Relaxed structures: Pm-3m TbMg(100) on Fm-3m TiN(100)

5 cells of TbMg(100) on 8 of TiN(100), with [02-1] along [001]; the film is strained by −0.1% and −0.1% in the plane and +0.1% along its normal. The learned potential PET-MAD placed the film on the substrate, for up to three pairs of terminations. DFT then relaxed up to 6 Å on each side of the interface, with the rest of the substrate held and the rest of the film rigid, and the same atoms of each slab alone.

The interface (20 Mg, 48 N, 20 Tb and 48 Ti atoms), relaxed in r2SCAN+rVV10:
136
Lattice="5.9858 5.9858 0 -5.9858 5.9858 0 0 0 40.32" pbc="T T F"
N -2.991 2.993 6.907
N 0.001 2.993 6.907
N -5.984 5.985 6.907
N -2.992 5.985 6.907
N 0.001 5.985 6.907
N 2.994 5.985 6.907
N -2.992 8.978 6.907
N 0.001 8.978 6.907
Ti -1.496 4.487 7.089
Ti 1.496 4.487 7.089
Ti -4.489 7.48 7.089
Ti -1.496 7.48 7.089
Ti 1.496 7.48 7.089
Ti 4.489 7.48 7.089
Ti -1.496 10.473 7.089
Ti 1.496 10.473 7.089
Ti -0.002 2.991 9.09
Ti 2.991 2.991 9.09
N -1.497 4.488 9.07
N 1.496 4.488 9.07
Ti -2.995 5.984 9.09
Ti -0.002 5.984 9.09
Ti 2.991 5.984 9.09
Ti 5.984 5.984 9.09
N -4.49 7.481 9.07
N -1.497 7.481 9.07
N 1.496 7.481 9.07
N 4.489 7.481 9.07
Ti -0.002 8.977 9.09
Ti 2.991 8.977 9.09
N -1.497 10.473 9.07
N 1.496 10.473 9.07
Ti 1.494 1.496 11.17
N -0.001 2.992 11.2
N 2.992 2.992 11.2
Ti -1.499 4.489 11.17
Ti 1.494 4.489 11.17
Ti 4.487 4.489 11.17
N -2.993 5.984 11.2
N -0.001 5.984 11.2
N 2.992 5.984 11.2
N 5.985 5.984 11.2
Ti -1.499 7.482 11.17
Ti 1.494 7.482 11.17
Ti 4.487 7.482 11.17
N -0.001 8.977 11.2
N 2.992 8.977 11.2
Ti 1.494 10.475 11.17
N -1.492 1.495 13.284
Ti -0.005 3.027 13.325
Ti 2.986 3.005 13.321
N -1.5 4.488 13.265
N 1.495 4.486 13.257
N 4.488 4.496 13.284
Ti -2.977 5.961 13.331
Ti 0.011 5.97 13.304
Ti 2.964 5.982 13.32
Ti 5.977 5.986 13.338
N -4.492 7.472 13.292
N -1.502 7.478 13.274
N 1.491 7.481 13.255
Ti 0.005 8.971 13.322
Ti 2.991 8.977 13.315
N 1.486 10.484 13.288
Ti 1.541 4.448 15.345
Ti 1.484 7.527 15.345
Ti -1.474 1.494 15.426
N 0.008 2.99 15.425
Ti -1.524 4.467 15.361
Ti 4.5 4.501 15.43
N -2.994 5.975 15.444
N 0.004 5.977 15.374
N 2.986 6.003 15.413
Ti -4.491 7.457 15.44
Ti -1.536 7.487 15.408
N -2.988 8.969 15.423
N -0.016 8.977 15.414
N 2.983 8.981 15.411
Ti 1.463 10.504 15.421
N -0.011 0.013 15.468
Ti 0.054 5.918 17.325
Ti 0.037 3.079 17.444
Ti 2.893 6.067 17.41
Ti -0.026 8.948 17.415
Ti -2.988 8.962 17.432
Ti 2.964 8.969 17.397
N 1.526 4.505 17.544
Ti -2.934 5.909 17.483
Ti 5.937 6.024 17.517
N 1.445 7.483 17.544
N -1.522 1.545 17.635
N -1.469 4.472 17.582
N 4.443 4.509 17.612
N -1.464 7.434 17.57
N -4.471 7.485 17.644
N 1.475 10.456 17.648
Tb -0.918 7.108 19.839
Tb 3.87 4.586 19.924
Tb -1.565 2.178 19.973
Tb -4.259 7.56 20.038
Tb 1.325 10.108 20.012
Mg 0.737 4.202 21.715
Mg 1.976 7.278 21.839
Mg -2.512 5.21 21.977
Mg 5.667 6.106 22.126
Mg -1.421 8.738 22.31
Tb -1.496 2.676 23.789
Tb -3.954 7.545 23.837
Tb 3.223 5.114 23.942
Tb 1.057 9.847 23.874
Tb -0.283 6.269 24.022
Mg -0.292 0.303 25.745
Mg 0.905 3.895 25.745
Mg -2.686 5.092 25.745
Mg 2.102 7.486 25.745
Mg -1.489 8.683 25.745
Tb -1.489 2.697 27.643
Tb 3.299 5.092 27.643
Tb -0.292 6.289 27.643
Tb -3.884 7.486 27.643
Tb 0.905 9.88 27.643
Mg -0.29 0.302 29.524
Mg 0.907 3.894 29.524
Mg -2.685 5.091 29.524
Mg 2.104 7.485 29.524
Mg -1.488 8.682 29.524
Tb -1.49 2.696 31.442
Tb 3.299 5.09 31.442
Tb -0.293 6.287 31.442
Tb -3.884 7.484 31.442
Tb 0.905 9.879 31.442
Mg -0.291 0.3 33.397
Mg 0.906 3.891 33.397
Mg -2.685 5.088 33.397
Mg 2.104 7.483 33.397
Mg -1.488 8.68 33.397

The strained slab of Pm-3m TbMg(100) alone (20 Mg and 20 Tb atoms), relaxed in r2SCAN+rVV10:
40
Lattice="5.9858 5.9858 0 -5.9858 5.9858 0 0 0 26.88" pbc="T T F"
Tb -1.509 2.691 6.947
Tb 3.28 5.085 6.947
Tb -0.311 6.283 6.947
Tb -3.903 7.48 6.947
Tb 0.886 9.874 6.947
Mg 0.886 3.888 8.726
Mg -2.706 5.085 8.726
Mg 5.674 6.282 8.726
Mg 2.083 7.48 8.726
Mg -1.509 8.677 8.726
Tb -1.509 2.691 10.56
Tb 3.28 5.085 10.56
Tb -0.312 6.283 10.56
Tb -3.903 7.48 10.56
Tb 0.886 9.874 10.56
Mg 0.886 3.888 12.439
Mg -2.706 5.085 12.439
Mg 5.674 6.282 12.439
Mg 2.083 7.48 12.439
Mg -1.509 8.677 12.439
Tb -1.509 2.691 14.336
Tb 3.28 5.085 14.336
Tb -0.312 6.282 14.336
Tb -3.903 7.48 14.336
Tb 0.886 9.874 14.336
Mg 0.887 3.887 16.217
Mg -2.704 5.085 16.217
Mg 5.676 6.282 16.217
Mg 2.084 7.479 16.217
Mg -1.507 8.676 16.217
Tb -1.509 2.689 18.135
Tb 3.279 5.084 18.135
Tb -0.312 6.281 18.135
Tb -3.904 7.478 18.135
Tb 0.885 9.872 18.135
Mg 0.887 3.885 20.09
Mg -2.705 5.082 20.09
Mg 5.676 6.279 20.09
Mg 2.084 7.476 20.09
Mg -1.507 8.674 20.09

The interface (20 Mg, 48 N, 20 Tb and 48 Ti atoms), relaxed in r2SCAN+rVV10:
136
Lattice="5.9858 5.9858 0 -5.9858 5.9858 0 0 0 40.32" pbc="T T F"
N -2.991 2.993 7.089
N 0.001 2.993 7.089
N -5.984 5.985 7.089
N -2.992 5.985 7.089
N 0.001 5.985 7.089
N 2.994 5.985 7.089
N -2.992 8.978 7.089
N 0.001 8.978 7.089
Ti -1.496 4.487 7.271
Ti 1.496 4.487 7.271
Ti -4.489 7.48 7.271
Ti -1.496 7.48 7.271
Ti 1.496 7.48 7.271
Ti 4.489 7.48 7.271
Ti -1.496 10.473 7.271
Ti 1.496 10.473 7.271
Ti -0.002 2.991 9.272
Ti 2.991 2.991 9.272
N -1.497 4.488 9.252
N 1.496 4.488 9.252
Ti -2.995 5.984 9.272
Ti -0.002 5.984 9.272
Ti 2.991 5.984 9.272
Ti 5.984 5.984 9.272
N -4.49 7.481 9.252
N -1.497 7.481 9.252
N 1.496 7.481 9.252
N 4.489 7.481 9.252
Ti -0.002 8.977 9.272
Ti 2.991 8.977 9.272
N -1.497 10.473 9.252
N 1.496 10.473 9.252
Ti 1.494 1.496 11.352
N -0.001 2.992 11.382
N 2.992 2.992 11.382
Ti -1.499 4.489 11.352
Ti 1.494 4.489 11.352
Ti 4.487 4.489 11.352
N -2.993 5.984 11.382
N -0.001 5.984 11.382
N 2.992 5.984 11.382
N 5.985 5.984 11.382
Ti -1.499 7.482 11.352
Ti 1.494 7.482 11.352
Ti 4.487 7.482 11.352
N -0.001 8.977 11.382
N 2.992 8.977 11.382
Ti 1.494 10.475 11.352
N -1.496 1.496 13.443
N 4.489 4.49 13.444
N 1.493 7.479 13.44
Ti -0.014 2.988 13.503
Ti 3.007 3.007 13.505
N -4.489 4.496 13.462
N -1.501 4.494 13.464
N 1.495 4.487 13.457
Ti -2.994 5.977 13.513
Ti 0.011 5.992 13.502
Ti 3.002 5.994 13.487
Ti 5.958 5.983 13.499
N -4.486 7.478 13.468
N -1.503 7.473 13.466
Ti -0.001 8.98 13.493
Ti 2.992 8.955 13.498
Ti -1.47 1.531 15.537
Ti 1.464 7.498 15.539
Ti -1.483 10.44 15.547
N -0.003 0.006 15.608
N 0.003 2.994 15.61
Ti 1.49 4.444 15.586
Ti -4.49 4.503 15.601
Ti -1.508 4.49 15.606
N -3 5.978 15.63
N 0.003 5.975 15.596
N 2.995 5.987 15.58
Ti -4.464 7.494 15.61
Ti -1.524 7.472 15.601
N -2.987 8.98 15.621
N 0 8.976 15.606
N 2.977 8.977 15.606
Ti -0.032 2.966 17.632
Ti 0.06 5.997 17.592
Ti 3.042 6.033 17.556
Ti 5.913 6.004 17.621
Ti 2.936 8.899 17.611
Ti 0 8.967 17.64
N 1.516 4.509 17.728
N 4.494 4.508 17.7
Ti -3.019 5.946 17.678
N 1.5 7.464 17.684
N 4.474 7.485 17.708
Ti -2.929 9.036 17.654
N 1.501 1.515 17.763
N -1.509 4.459 17.77
N -1.475 7.454 17.772
N 1.456 10.475 17.772
Mg 1.689 4.795 19.807
Mg -1.658 4.076 19.922
Mg 1.017 10.531 19.937
Mg 1.601 1.74 19.954
Mg -1.242 7.217 19.953
Tb 1.502 7.95 21.777
Tb -0.874 1.022 21.884
Tb -2.091 9.468 21.95
Tb -3.201 5.767 22.216
Tb 0.242 4.53 22.379
Mg 0.325 10.499 23.837
Mg 1.536 2.122 23.915
Mg -2.18 3.242 23.907
Mg 2.762 5.807 23.917
Mg -0.867 7.102 23.904
Tb -0.883 0.967 25.757
Tb 0.314 4.559 25.757
Tb -3.277 5.756 25.757
Tb 1.512 8.15 25.757
Tb -2.08 9.347 25.757
Mg 1.512 2.164 27.654
Mg -2.08 3.361 27.654
Mg 2.709 5.756 27.654
Mg -0.883 6.953 27.654
Mg 0.314 10.544 27.654
Tb -0.885 0.969 29.557
Tb 0.312 4.56 29.557
Tb -3.279 5.758 29.557
Tb 1.509 8.152 29.557
Tb -2.082 9.349 29.557
Mg 1.513 2.166 31.461
Mg -2.079 3.363 31.461
Mg 2.71 5.757 31.461
Mg -0.882 6.955 31.461
Mg 0.315 10.546 31.461
Tb -0.883 0.967 33.302
Tb 0.315 4.558 33.302
Tb -3.277 5.756 33.302
Tb 1.512 8.15 33.302
Tb -2.08 9.347 33.302

The strained slab of Pm-3m TbMg(100) alone (20 Mg and 20 Tb atoms), relaxed in r2SCAN+rVV10:
40
Lattice="5.9858 5.9858 0 -5.9858 5.9858 0 0 0 26.88" pbc="T T F"
Mg 1.53 2.133 6.785
Mg -2.065 3.343 6.777
Mg 2.74 5.736 6.783
Mg -0.853 6.949 6.78
Mg 0.338 10.538 6.793
Tb -0.86 0.951 8.798
Tb 0.339 4.541 8.793
Tb -3.25 5.74 8.797
Tb 1.534 8.135 8.797
Tb -2.059 9.333 8.796
Mg 1.535 2.148 10.688
Mg -2.056 3.345 10.688
Mg 2.731 5.74 10.688
Mg -0.858 6.938 10.687
Mg 0.338 10.529 10.689
Tb -0.859 0.951 12.549
Tb 0.338 4.543 12.549
Tb -3.253 5.74 12.549
Tb 1.535 8.134 12.549
Tb -2.056 9.331 12.549
Mg 1.535 2.148 14.446
Mg -2.056 3.345 14.446
Mg 2.732 5.74 14.446
Mg -0.859 6.937 14.446
Mg 0.338 10.528 14.446
Tb -0.861 0.953 16.349
Tb 0.336 4.545 16.349
Tb -3.256 5.742 16.349
Tb 1.533 8.136 16.349
Tb -2.058 9.333 16.349
Mg 1.536 2.15 18.253
Mg -2.055 3.347 18.253
Mg 2.734 5.741 18.253
Mg -0.858 6.939 18.253
Mg 0.339 10.53 18.253
Tb -0.859 0.951 20.094
Tb 0.338 4.543 20.094
Tb -3.253 5.74 20.094
Tb 1.536 8.134 20.094
Tb -2.056 9.331 20.094
